Relaxed point defects in Sr2ZnS3 (Pnma)

Each is one defect in a periodic cell, named by the atoms that it adds and removes. Nearby atoms may have rearranged, and its site needn't be the most stable one. Unless it was free, the lattice is the bulk crystal's, which may come from another functional.

Sb in place of one S atom (S47SbSr32Zn16, charge -1), loosely relaxed in r2SCAN:
96
Lattice="8.4805 -8.1443 0 8.4805 8.1443 0 0 0 16.4377" pbc="T T T"
Sr 6.422 -5.086 0.696
Sr 6.421 -1.026 0.709
Sr 14.904 -1.028 0.695
Sr 6.421 3.057 0.708
S 9.553 -5.09 1.167
S 1.069 -1.015 1.167
S 9.551 -1.015 1.184
S 9.552 3.051 1.181
S 4.286 -3.057 1.601
S 12.766 -3.049 1.602
S 4.298 1.018 1.612
S 12.786 1.02 1.63
Zn 11.639 -5.085 2.184
Zn 3.155 -1.02 2.182
Zn 11.644 -1.008 2.197
Zn 11.643 3.052 2.199
Sr 9.154 -7.125 3.521
Sr 9.164 -3.046 3.538
Sr 9.177 1.018 3.532
Sr 9.164 5.086 3.537
S 6.917 -5.025 3.672
S 15.396 -1.082 3.673
S 6.943 -0.992 3.72
S 6.945 3.031 3.718
S 11.21 -5.058 4.46
S 2.729 -1.048 4.46
S 11.198 -1.001 4.483
S 11.195 3.04 4.484
Sr 13.404 -3.058 4.666
Sr 4.922 -3.05 4.667
Sr 4.894 1.019 4.683
Sr 13.482 1.02 4.721
Zn 7.377 -5.023 6.015
Zn 7.411 -0.998 6.02
Zn 7.417 3.03 6.016
Zn 7.382 7.049 6.014
S 8.539 -2.988 6.582
S 8.555 1.014 6.593
S 8.545 5.016 6.584
Sb 8.607 -7.131 6.719
S 5.232 -5.005 7.028
S 13.716 -1.102 7.026
S 5.323 -1 7.04
S 5.33 3.039 7.039
Sr 10.784 -5.029 7.537
Sr 2.296 -1.075 7.542
Sr 10.67 -1.019 7.527
Sr 10.67 3.048 7.529
Sr 6.322 -3.052 8.911
Sr 6.3 1.018 8.933
Sr 14.685 1.02 8.902
Sr 6.323 5.092 8.911
S 11.634 1.016 9.425
S 11.654 -3.018 9.468
S 3.219 1.019 9.452
S 11.654 5.052 9.467
S 8.416 -5.049 9.934
S 8.419 -1.012 9.892
S 8.418 3.047 9.891
S 8.418 7.081 9.932
Zn 1.075 1.016 10.348
Zn 9.552 1.016 10.439
Zn 9.558 -3.052 10.469
Zn 9.559 5.081 10.469
Sr 3.548 -1.012 11.765
Sr 12.037 -1.02 11.775
Sr 3.549 3.046 11.765
Sr 12.039 3.052 11.775
S 14.254 1.015 11.946
S 5.775 -3.049 11.954
S 5.788 1.017 11.964
S 5.777 5.083 11.954
S 1.524 1.016 12.708
S 10.013 1.017 12.74
S 10.026 -3.043 12.769
S 10.026 5.073 12.768
Sr 7.801 -5.089 12.916
Sr 7.794 -1.022 12.932
Sr 7.793 3.054 12.931
Sr 7.803 7.12 12.916
Zn 5.324 -3.055 14.243
Zn 13.809 1.016 14.239
Zn 5.325 5.085 14.243
Zn 5.325 1.018 14.25
S 4.187 -1.015 14.81
S 12.674 -1.016 14.809
S 4.183 3.051 14.811
S 12.67 3.05 14.812
S 7.404 -3.05 15.266
S 7.407 1.015 15.275
S 15.889 1.016 15.259
S 7.404 5.078 15.266
Sr 2.05 1.016 15.73
Sr 10.544 -3.047 15.759
Sr 10.548 1.014 15.757
Sr 10.542 5.094 15.759

Sb in place of one S atom (S47SbSr32Zn16, charge +1), relaxed in r2SCAN:
96
Lattice="8.4805 -8.1443 0 8.4805 8.1443 0 0 0 16.4377" pbc="T T T"
Sr 6.442 -5.104 0.739
Sr 6.437 -1.03 0.707
Sr 14.875 -1.048 0.696
Sr 6.413 3.035 0.71
S 9.568 7.095 1.146
S 9.534 -5.116 1.18
S 9.545 -1.035 1.183
S 9.557 3.037 1.18
S 4.319 -3.098 1.622
S 12.743 -3.09 1.626
S 4.278 0.997 1.618
S 12.788 0.993 1.643
Zn 11.616 -5.119 2.208
Zn 3.176 -1.069 2.168
Zn 11.618 -1.04 2.207
Zn 11.636 3.012 2.2
Sr 9.194 -7.214 3.391
Sr 9.165 0.988 3.525
Sr 9.165 5.044 3.521
Sr 9.17 -3.088 3.565
S 6.95 -1.057 3.719
S 15.404 -1.084 3.665
S 6.938 3.016 3.712
S 7.028 -5.184 3.877
S 11.147 -5.163 4.508
S 2.722 -1.062 4.457
S 11.173 -1.045 4.496
S 11.193 3.019 4.49
Sr 4.936 -3.084 4.647
Sr 13.369 -3.093 4.649
Sr 4.927 0.994 4.668
Sr 13.415 0.984 4.706
Zn 7.329 6.968 5.947
Zn 7.449 -1.032 6.005
Zn 7.412 3.02 6.003
Zn 7.317 -4.996 6.217
S 8.568 -3.023 6.636
S 8.544 1 6.587
S 8.533 5.015 6.585
Sb 8.595 -7.269 6.906
S 5.374 -1.012 7.029
S 13.712 -1.028 7.014
S 5.333 3.073 7.027
S 5.184 -4.939 7.074
Sr 2.484 -1.131 7.473
Sr 10.658 -0.996 7.543
Sr 10.621 3.033 7.484
Sr 10.858 -4.968 7.561
Sr 6.272 1.038 8.915
Sr 6.291 5.146 8.866
Sr 6.353 -2.99 8.961
Sr 14.415 1.174 8.976
S 8.388 7.734 9.134
S 3.246 1.055 9.422
S 11.643 5.051 9.448
S 11.688 -2.966 9.478
S 11.559 1.064 9.457
S 8.428 -4.947 9.884
S 8.413 -0.972 9.901
S 8.345 3.036 9.857
Zn 9.594 -6.937 10.351
Zn 9.576 -2.99 10.462
Zn 9.505 1.026 10.491
Zn 9.711 4.709 10.494
Sr 3.562 -0.989 11.747
Sr 12.036 -1.003 11.804
Sr 3.593 3.082 11.759
Sr 12.106 3.025 11.869
S 5.846 5.152 11.927
S 5.77 -3.045 11.964
S 5.789 1.021 11.96
S 14.284 1.008 11.978
S 1.492 0.996 12.644
S 9.961 5.142 12.688
S 10.04 -3.033 12.762
S 10.014 1.061 12.764
Sr 7.818 -5.063 12.917
Sr 7.802 -1.012 12.951
Sr 7.761 3.05 12.96
Sr 7.773 7.158 13.048
Zn 5.326 1.006 14.246
Zn 5.337 5.092 14.233
Zn 5.34 -3.047 14.264
Zn 13.819 1.028 14.29
S 4.169 -1.025 14.795
S 12.691 -1.019 14.82
S 4.192 3.06 14.783
S 12.674 3.051 14.837
S 7.423 -7.125 15.291
S 7.41 -3.07 15.279
S 7.399 1.009 15.279
S 7.413 5.074 15.273
Sr 2.072 1.011 15.725
Sr 10.54 -3.058 15.763
Sr 10.535 0.994 15.769
Sr 10.554 5.066 15.759

Sb in place of one S atom (S47SbSr32Zn16, charge +3), loosely relaxed in r2SCAN:
96
Lattice="8.4805 -8.1443 0 8.4805 8.1443 0 0 0 16.4377" pbc="T T T"
Sr 6.394 -5.099 0.667
Sr 6.407 -1.009 0.685
Sr 14.875 -1.017 0.668
Sr 6.405 3.036 0.684
S 9.511 -5.09 1.174
S 9.516 -1.024 1.187
S 9.517 3.06 1.189
S 9.514 7.126 1.174
S 4.269 -3.051 1.626
S 12.747 -3.074 1.625
S 4.238 1.01 1.63
S 12.733 1.01 1.646
Zn 11.583 -5.091 2.182
Zn 3.106 -1.034 2.181
Zn 11.602 -1.04 2.199
Zn 11.604 3.061 2.201
Sr 9.077 -7.125 3.472
Sr 9.089 -3.039 3.475
Sr 9.161 1.018 3.46
Sr 9.089 5.075 3.476
S 6.861 -5.068 3.683
S 15.342 -1.036 3.683
S 6.864 -0.97 3.752
S 6.863 3.007 3.751
S 11.111 -5.069 4.494
S 2.629 -1.037 4.494
S 11.123 -1.041 4.497
S 11.122 3.078 4.499
Sr 13.325 -3.058 4.611
Sr 4.844 -3.048 4.614
Sr 4.789 1.019 4.598
Sr 13.314 1.019 4.657
Zn 7.207 -5.049 5.948
Zn 15.684 -1.067 5.948
Zn 7.465 -0.879 5.948
Zn 7.466 2.916 5.946
S 8.313 -7.132 6.511
S 8.331 -2.965 6.59
S 8.672 1.018 6.582
S 8.334 4.996 6.588
S 5.215 -4.984 7.061
S 13.692 -1.12 7.061
S 5.304 -0.802 7.149
S 5.305 2.839 7.149
Sr 10.241 -5.002 7.314
Sr 1.757 -1.111 7.317
Sr 10.727 -1.082 7.569
Sr 10.729 3.117 7.569
Sb 4.039 1.018 8.295
Sr 14.676 1.02 8.832
Sr 6.294 -3.006 8.983
Sr 6.291 5.05 8.981
Sr 7.01 1.017 9.064
S 11.677 -3.367 9.331
S 3.199 -2.742 9.329
S 11.742 1.019 9.407
S 8.404 -5.113 9.786
S 8.404 7.155 9.793
S 8.668 -1.091 9.94
S 8.665 3.135 9.939
Zn 9.683 -3.178 10.477
Zn 9.687 5.215 10.478
Zn 9.051 -7.122 10.624
Zn 9.78 1.023 10.552
Sr 12.112 -1.028 11.808
Sr 12.111 3.061 11.809
Sr 3.673 -1.05 11.87
S 5.838 1.016 11.912
S 14.366 1.018 11.931
Sr 3.672 3.082 11.868
S 5.838 -3.063 11.959
S 5.837 5.095 11.959
S 1.64 1.016 12.579
S 10.089 -3.097 12.746
S 10.09 5.129 12.747
S 10.115 1.016 12.8
Sr 7.828 -5.057 13.005
Sr 7.876 -1.024 12.965
Sr 7.875 3.058 12.966
Sr 7.827 7.089 13.004
Zn 5.392 1.022 14.235
Zn 13.864 1.023 14.233
Zn 5.361 -3.039 14.273
Zn 5.358 5.09 14.272
S 4.221 -0.997 14.819
S 12.714 -1.007 14.801
S 4.223 3.045 14.816
S 12.716 3.058 14.801
S 7.475 -7.129 15.244
S 7.441 -3.041 15.271
S 7.45 1.016 15.262
S 7.438 5.075 15.272
Sr 10.564 -3.048 15.774
Sr 2.076 1.021 15.77
Sr 10.578 1.021 15.798
Sr 10.564 5.087 15.775

Sb in place of one S atom (S47SbSr32Zn16, atomic moments summing to 0.5 μB), relaxed in r2SCAN:
96
Lattice="8.4805 -8.1443 0 8.4805 8.1443 0 0 0 16.4377" pbc="T T T"
Sr 6.403 -5.082 0.685
Sr 6.423 -1.017 0.705
Sr 14.884 -1.028 0.685
Sr 6.422 3.05 0.705
S 9.552 -5.086 1.158
S 1.07 -1.017 1.156
S 9.552 -1.016 1.189
S 9.548 3.058 1.186
S 12.765 -3.058 1.624
S 4.284 -3.048 1.623
S 4.282 1.017 1.624
S 12.781 1.022 1.641
Zn 11.635 -5.085 2.194
Zn 3.151 -1.021 2.194
Zn 11.639 -1.01 2.202
Zn 11.633 3.054 2.202
Sr 9.143 -7.124 3.362
Sr 9.163 -3.039 3.535
Sr 9.169 1.022 3.531
Sr 9.163 5.081 3.535
S 6.93 -5.047 3.692
S 15.409 -1.054 3.696
S 6.938 -1.001 3.726
S 6.938 3.044 3.724
S 11.16 -5.097 4.483
S 2.679 -1.005 4.484
S 11.192 -1.006 4.493
S 11.193 3.048 4.495
Sr 13.389 -3.06 4.662
Sr 4.907 -3.041 4.661
Sr 4.902 1.022 4.679
Sr 13.45 1.021 4.712
Zn 7.372 -4.973 6.015
Zn 7.417 -0.999 6.019
Zn 7.424 3.041 6.015
Zn 7.365 7.016 6.019
S 8.552 -2.988 6.592
S 8.549 1.018 6.592
S 8.552 5.029 6.593
Sb 8.654 -7.125 6.664
S 5.266 -5.035 7.042
S 13.74 -1.068 7.043
S 5.329 -1.009 7.034
S 5.336 3.052 7.033
Sr 10.657 -1.006 7.532
Sr 10.656 3.042 7.533
Sr 10.855 -4.988 7.561
Sr 2.369 -1.118 7.563
Sr 6.322 -3.042 8.921
Sr 6.308 1.02 8.929
Sr 6.322 5.09 8.92
Sr 14.599 1.018 8.974
S 3.22 1.019 9.445
S 11.624 1.019 9.434
S 11.67 -3 9.466
S 11.671 5.035 9.465
S 8.421 -5.093 9.848
S 8.423 -1.012 9.881
S 8.418 3.053 9.879
S 8.425 7.132 9.852
Zn 9.559 -3.065 10.426
Zn 1.095 1.02 10.386
Zn 9.561 5.096 10.427
Zn 9.542 1.02 10.459
Sr 3.568 -1.016 11.773
Sr 12.023 -1.026 11.791
Sr 3.568 3.051 11.773
Sr 12.023 3.06 11.792
S 5.784 -3.062 11.951
S 5.795 1.018 11.962
S 14.241 1.017 11.958
S 5.785 5.096 11.951
S 10.006 -3.066 12.729
S 1.529 1.018 12.707
S 10.012 1.017 12.748
S 10.006 5.1 12.73
Sr 7.798 -5.096 12.913
Sr 7.794 -1.024 12.93
Sr 7.795 3.058 12.929
Sr 7.798 7.131 12.912
Zn 5.326 -3.054 14.243
Zn 5.332 1.019 14.25
Zn 5.325 5.089 14.242
Zn 13.799 1.016 14.255
S 4.188 -1.016 14.811
S 12.661 -1.018 14.817
S 4.188 3.056 14.811
S 12.663 3.055 14.817
S 7.403 -3.053 15.265
S 7.41 1.017 15.275
S 15.884 1.018 15.261
S 7.403 5.086 15.264
Sr 10.536 -3.047 15.746
Sr 2.061 1.022 15.717
Sr 10.537 5.087 15.745
Sr 10.536 1.022 15.766

Sb in place of one S atom (S47SbSr32Zn16, charge +2, atomic moments summing to 0.5 μB), loosely relaxed in r2SCAN:
96
Lattice="8.4805 -8.1443 0 8.4805 8.1443 0 0 0 16.4377" pbc="T T T"
Sr 6.444 -5.091 0.73
Sr 14.876 -1.064 0.681
Sr 6.434 -1.039 0.703
Sr 6.408 3.031 0.702
S 9.573 7.084 1.137
S 9.53 -5.109 1.18
S 9.55 -1.04 1.208
S 9.559 3.026 1.182
S 4.315 -3.103 1.639
S 12.739 -3.097 1.642
S 4.277 0.993 1.624
S 12.811 0.984 1.654
Zn 11.612 -5.124 2.201
Zn 3.177 -1.07 2.161
Zn 11.629 -1.034 2.215
Zn 11.643 2.995 2.194
Sr 9.206 -7.21 3.352
Sr 9.167 0.986 3.529
Sr 9.186 5.019 3.48
Sr 9.174 -3.086 3.561
S 6.949 -1.06 3.721
S 15.423 -1.1 3.664
S 6.937 3.016 3.706
S 7.049 -5.201 3.907
S 11.134 -5.179 4.517
S 2.702 -1.056 4.46
S 11.198 -1.056 4.524
S 11.202 3.017 4.49
Sr 4.924 -3.075 4.641
Sr 13.36 -3.117 4.62
Sr 4.926 0.994 4.66
Sr 13.409 0.993 4.69
Zn 7.39 6.799 5.881
Zn 7.424 -1.018 6.002
Zn 7.405 3.001 5.988
Zn 7.31 -4.89 6.2
S 8.58 -2.995 6.644
S 8.532 0.998 6.585
S 8.576 4.967 6.59
Sb 8.425 -7.327 6.944
S 5.348 -1.001 7.02
S 13.88 -0.893 7.028
S 5.331 3.122 7.02
S 5.211 -4.929 7.091
Sr 2.463 -1.166 7.47
Sr 10.642 3.008 7.494
Sr 10.841 -4.927 7.556
Sr 10.627 -0.959 7.56
Sr 6.261 1.051 8.901
Sr 6.307 5.168 8.887
Sr 6.338 -2.951 8.978
Sr 14.415 1.262 9.097
S 8.379 7.738 9.145
S 3.208 1.06 9.34
S 11.709 -2.937 9.442
S 11.637 5.046 9.446
S 11.57 1.059 9.47
S 8.334 3.027 9.847
S 8.436 -4.934 9.863
S 8.413 -0.96 9.889
Zn 9.598 -6.919 10.349
Zn 9.586 -2.967 10.438
Zn 9.503 1.031 10.493
Zn 9.712 4.676 10.497
Sr 3.554 -1.002 11.742
Sr 12.038 -0.998 11.816
Sr 3.592 3.084 11.752
S 5.767 1.013 11.94
Sr 12.094 3.023 11.911
S 5.838 5.151 11.931
S 5.764 -3.057 11.97
S 14.289 1.007 12.015
S 1.491 0.993 12.624
S 10.041 -3.033 12.734
S 9.958 5.131 12.684
S 10.001 1.052 12.764
Sr 7.823 -5.058 12.927
Sr 7.792 -1.017 12.943
Sr 7.749 3.044 12.958
Sr 7.775 7.144 13.068
Zn 5.32 1.002 14.238
Zn 5.332 5.087 14.24
Zn 5.342 -3.044 14.271
Zn 13.818 1.022 14.315
S 4.166 -1.026 14.792
S 12.686 -1.024 14.833
S 4.187 3.057 14.779
S 12.686 3.048 14.863
S 7.432 -7.124 15.3
S 7.42 -3.066 15.276
S 7.393 1.001 15.271
S 7.413 5.061 15.275
Sr 2.079 1.015 15.722
Sr 10.54 -3.058 15.76
Sr 10.531 0.987 15.774
Sr 10.557 5.052 15.752
